Relaxed surfaces of N21Ti13Mo6 (P-31m)

Miller indices refer to the conventional cell with roughly a = 5.1 Å, c = 17.5 Å. A slab's termination, or an adsorbate's site, needn't be the most stable one. Unless it was free, the lattice is the bulk crystal's, which may come from another functional.

A (0001) slab with Mo6N12Ti3 beyond the crystal's formula (12 Mo, 33 N and 16 Ti atoms), relaxed in r2SCAN:
61
Lattice="5.0798 0 0 -2.5399 4.3993 0 0 0 42.8116" pbc="T T F"
Ti 0 0 7.857
N 1.641 0 8.753
N -0.82 1.421 8.753
N 1.72 2.978 8.753
Mo 3.337 0 10.048
Mo 0.872 1.51 10.048
Mo -1.668 2.89 10.048
N 1.616 0 11.267
N -0.808 1.399 11.267
N 1.732 3 11.267
Ti 0 0 12.513
N 3.452 0 13.852
N 0.814 1.409 13.852
N -1.726 2.99 13.852
Mo 1.705 0 15.069
Mo -0.853 1.477 15.069
Mo 1.687 2.922 15.069
N 3.393 0 16.403
N 0.843 1.461 16.403
N -1.697 2.939 16.403
Ti 0 0 17.751
Ti 2.54 1.466 17.756
Ti 0 2.933 17.756
N 1.693 0 18.916
N -0.847 1.467 18.916
N 1.693 2.933 18.916
Ti 3.387 0 20.139
Ti 0.846 1.466 20.139
Ti -1.694 2.933 20.139
N 0 0 21.406
N 2.54 1.466 21.406
N 0 2.933 21.406
Ti 1.693 0 22.673
Ti -0.846 1.466 22.673
Ti 1.694 2.933 22.673
N 3.386 0 23.895
N 0.847 1.467 23.895
N -1.693 2.933 23.895
Ti 0 0 25.061
Ti 2.54 1.466 25.056
Ti 0 2.933 25.056
N 1.686 0 26.409
N -0.843 1.461 26.409
N 1.697 2.939 26.409
Mo 3.374 0 27.742
Mo 0.853 1.477 27.742
Mo -1.687 2.922 27.742
N 1.627 0 28.959
N -0.814 1.409 28.959
N 1.726 2.99 28.959
Ti 0 0 30.299
N 3.464 0 31.544
N 0.808 1.399 31.544
N -1.732 3 31.544
Mo 1.743 0 32.764
Mo -0.872 1.51 32.764
Mo 1.668 2.89 32.764
N 3.439 0 34.059
N 0.82 1.421 34.059
N -1.72 2.978 34.059
Ti 0 0 34.955

A (0001) slab (12 Mo, 42 N and 26 Ti atoms), relaxed in r2SCAN:
80
Lattice="5.0798 0 0 0 8.7985 0 0 0 32.4073" pbc="T T F"
Ti 5.038 0 7.673
N 3.424 0 8.611
N 0.791 1.398 8.571
N 0.791 7.401 8.571
N 3.378 2.919 8.709
N 0.852 4.399 8.701
N 3.378 5.88 8.709
Mo 1.703 2.962 9.798
Mo 1.703 5.836 9.798
Mo 1.72 0 9.876
Mo 4.209 1.509 9.9
Mo 4.213 4.399 9.87
Mo 4.209 7.289 9.9
N 3.405 0 11.211
N 0.861 1.482 11.172
N 3.357 2.952 11.222
N 0.842 4.399 11.206
N 3.357 5.846 11.222
N 0.861 7.317 11.172
Ti 0.008 0 12.54
Ti 2.532 1.468 12.553
Ti 0.007 2.934 12.552
Ti 2.539 4.399 12.564
Ti 0.007 5.865 12.552
Ti 2.532 7.33 12.553
N 1.691 0 13.714
N 4.236 1.466 13.709
N 1.692 2.931 13.721
N 4.236 4.399 13.715
N 1.692 5.867 13.721
N 4.236 7.333 13.709
Ti 3.386 0 14.925
Ti 0.85 1.464 14.937
Ti 3.386 2.934 14.939
Ti 0.846 4.399 14.938
Ti 3.386 5.864 14.939
Ti 0.85 7.334 14.937
N 0 0 16.202
N 2.541 1.467 16.205
N 5.079 2.933 16.202
N 2.54 4.399 16.205
N 5.079 5.866 16.202
N 2.541 7.332 16.205
Ti 1.694 0 17.47
Ti 4.233 1.465 17.468
Ti 1.69 2.935 17.47
Ti 4.234 4.399 17.482
Ti 1.69 5.863 17.47
Ti 4.233 7.333 17.468
N 3.384 0 18.692
N 0.848 1.468 18.686
N 3.384 2.933 18.698
N 0.849 4.399 18.693
N 3.384 5.865 18.698
N 0.848 7.33 18.686
Ti 0.001 0 19.843
Ti 2.533 1.466 19.855
Ti 0.008 2.931 19.854
Ti 2.532 4.399 19.868
Ti 0.008 5.867 19.854
Ti 2.533 7.333 19.855
N 1.698 0 21.202
N 4.263 1.447 21.185
N 1.679 2.917 21.236
N 4.215 4.399 21.196
N 1.679 5.881 21.236
N 4.263 7.351 21.185
Mo 3.406 0 22.537
Mo 3.411 2.89 22.508
Mo 0.82 4.399 22.531
Mo 3.411 5.908 22.508
Mo 0.837 1.437 22.609
Mo 0.837 7.361 22.609
N 1.688 0 23.706
N 4.242 1.481 23.698
N 4.242 7.318 23.698
N 1.749 3.001 23.836
N 4.195 4.399 23.796
N 1.749 5.797 23.836
Ti 2.582 4.399 24.734

A (0001) slab with Mo6N19Ti13 beyond the crystal's formula (24 Mo, 82 N and 52 Ti atoms), relaxed in r2SCAN:
158
Lattice="5.0798 0 0 0 8.7985 0 0 0 50.1146" pbc="T T F"
Ti 5.068 0 7.702
N 3.445 0 8.617
N 0.816 1.439 8.591
N 0.816 7.359 8.591
N 3.381 2.951 8.73
N 3.381 5.848 8.73
Mo 1.716 2.892 9.845
Mo 4.16 4.399 9.844
Mo 1.716 5.907 9.845
Mo 1.718 0 9.886
Mo 4.223 1.513 9.913
Mo 4.223 7.285 9.913
N 0.838 4.399 11.111
N 3.411 0 11.217
N 0.856 1.454 11.201
N 0.856 7.345 11.201
N 3.379 2.953 11.253
N 3.379 5.846 11.253
Ti 0.008 2.936 12.544
Ti 2.538 4.399 12.538
Ti 0.008 5.863 12.544
Ti 0.005 0 12.562
Ti 2.535 1.465 12.563
Ti 2.535 7.333 12.563
N 1.696 0 13.731
N 4.238 1.47 13.718
N 1.693 2.936 13.717
N 4.236 4.399 13.709
N 1.693 5.862 13.717
N 4.238 7.329 13.718
Ti 3.392 0 14.94
Ti 0.853 1.468 14.94
Ti 3.385 2.933 14.934
Ti 0.853 4.399 14.939
Ti 3.385 5.866 14.934
Ti 0.853 7.33 14.94
N 0.003 0 16.206
N 2.543 1.467 16.207
N 0.002 2.934 16.203
N 2.541 4.399 16.205
N 0.002 5.865 16.203
N 2.543 7.331 16.207
Ti 1.694 0 17.473
Ti 4.235 1.468 17.475
Ti 1.696 2.933 17.475
Ti 4.234 4.399 17.472
Ti 1.696 5.866 17.475
Ti 4.235 7.331 17.475
N 3.389 0 18.695
N 0.849 1.466 18.694
N 3.388 2.933 18.695
N 0.847 4.399 18.695
N 3.388 5.865 18.695
N 0.849 7.332 18.694
Ti 2.54 1.467 19.85
Ti 2.54 7.331 19.85
Ti 0.004 0 19.855
Ti 0.001 2.932 19.851
Ti 2.542 4.399 19.854
Ti 0.001 5.867 19.851
N 1.687 0 21.215
N 4.238 1.46 21.214
N 1.698 2.939 21.215
N 4.227 4.399 21.214
N 1.698 5.859 21.215
N 4.238 7.339 21.214
Mo 3.374 0 22.544
Mo 0.854 1.478 22.544
Mo 3.394 2.922 22.544
Mo 0.834 4.399 22.544
Mo 3.394 5.877 22.544
Mo 0.854 7.321 22.544
N 1.627 0 23.766
N 4.267 1.408 23.766
N 1.727 2.991 23.766
N 4.166 4.399 23.766
N 1.727 5.807 23.766
N 4.267 7.39 23.766
Ti 0 0 25.057
Ti 2.54 4.399 25.057
N 3.453 0 26.348
N 0.813 1.408 26.349
N 3.352 2.991 26.349
N 0.913 4.399 26.349
N 3.352 5.807 26.349
N 0.813 7.39 26.349
Mo 1.706 0 27.571
Mo 4.226 1.478 27.57
Mo 1.686 2.922 27.571
Mo 4.245 4.399 27.57
Mo 1.686 5.877 27.571
Mo 4.226 7.321 27.57
N 3.393 0 28.9
N 0.842 1.46 28.901
N 3.382 2.939 28.9
N 0.853 4.399 28.9
N 3.382 5.859 28.9
N 0.842 7.339 28.901
Ti 5.076 0 30.26
Ti 2.54 1.467 30.265
Ti 5.079 2.932 30.264
Ti 2.538 4.399 30.261
Ti 5.079 5.867 30.264
Ti 2.54 7.331 30.265
N 1.691 0 31.419
N 4.231 1.466 31.421
N 1.691 2.933 31.42
N 4.232 4.399 31.42
N 1.691 5.865 31.42
N 4.231 7.332 31.421
Ti 3.386 0 32.642
Ti 0.844 1.468 32.64
Ti 3.383 2.933 32.639
Ti 0.846 4.399 32.642
Ti 3.383 5.866 32.639
Ti 0.844 7.331 32.64
N 5.077 0 33.909
N 2.536 1.467 33.908
N 5.078 2.934 33.912
N 2.539 4.399 33.91
N 5.078 5.865 33.912
N 2.536 7.331 33.908
Ti 1.687 0 35.174
Ti 4.227 1.468 35.175
Ti 1.695 2.933 35.181
Ti 4.226 4.399 35.176
Ti 1.695 5.866 35.181
Ti 4.227 7.33 35.175
N 3.384 0 36.384
N 0.842 1.47 36.397
N 3.387 2.936 36.398
N 0.843 4.399 36.406
N 3.387 5.862 36.398
N 0.842 7.329 36.397
Ti 5.075 0 37.553
Ti 2.544 1.465 37.552
Ti 5.072 2.936 37.571
Ti 2.542 4.399 37.577
Ti 5.072 5.863 37.571
Ti 2.544 7.333 37.552
N 1.668 0 38.897
N 4.224 1.454 38.913
N 1.701 2.953 38.861
N 1.701 5.846 38.861
N 4.224 7.345 38.913
N 4.242 4.399 39.003
Mo 3.362 0 40.228
Mo 0.857 1.513 40.202
Mo 0.857 7.285 40.202
Mo 3.364 2.892 40.27
Mo 0.92 4.399 40.27
Mo 3.364 5.907 40.27
N 1.699 2.951 41.385
N 1.699 5.848 41.385
N 1.635 0 41.497
N 4.264 1.439 41.523
N 4.264 7.359 41.523
Ti 0.012 0 42.413

A (0001) slab with Ti beyond the crystal's formula (6 Mo, 21 N and 14 Ti atoms), relaxed in r2SCAN:
41
Lattice="5.0798 0 0 -2.5399 4.3993 0 0 0 32.4073" pbc="T T F"
Ti 0 0 7.64
N 3.443 0 8.588
N 0.818 1.418 8.588
N -1.721 2.982 8.588
Mo 1.727 0 9.869
Mo -0.863 1.495 9.869
Mo 1.677 2.904 9.869
N 3.404 0 11.198
N 0.838 1.452 11.198
N -1.702 2.948 11.198
Ti 0 0 12.537
Ti 2.54 1.466 12.566
Ti 0 2.933 12.566
N 1.691 0 13.72
N -0.846 1.465 13.72
N 1.694 2.934 13.72
Ti 3.39 0 14.933
Ti 0.845 1.463 14.933
Ti -1.695 2.936 14.933
N 0 0 16.204
N 2.54 1.466 16.204
N 0 2.933 16.204
Ti 1.69 0 17.474
Ti -0.845 1.463 17.474
Ti 1.695 2.936 17.474
N 3.388 0 18.687
N 0.846 1.465 18.687
N -1.694 2.934 18.687
Ti 2.54 1.466 19.841
Ti 0 2.933 19.841
Ti 0 0 19.87
N 1.676 0 21.209
N -0.838 1.452 21.209
N 1.702 2.948 21.209
Mo 3.353 0 22.539
Mo 0.863 1.495 22.539
Mo -1.677 2.904 22.539
N 1.637 0 23.819
N -0.818 1.418 23.819
N 1.721 2.982 23.819
Ti 0 0 24.767
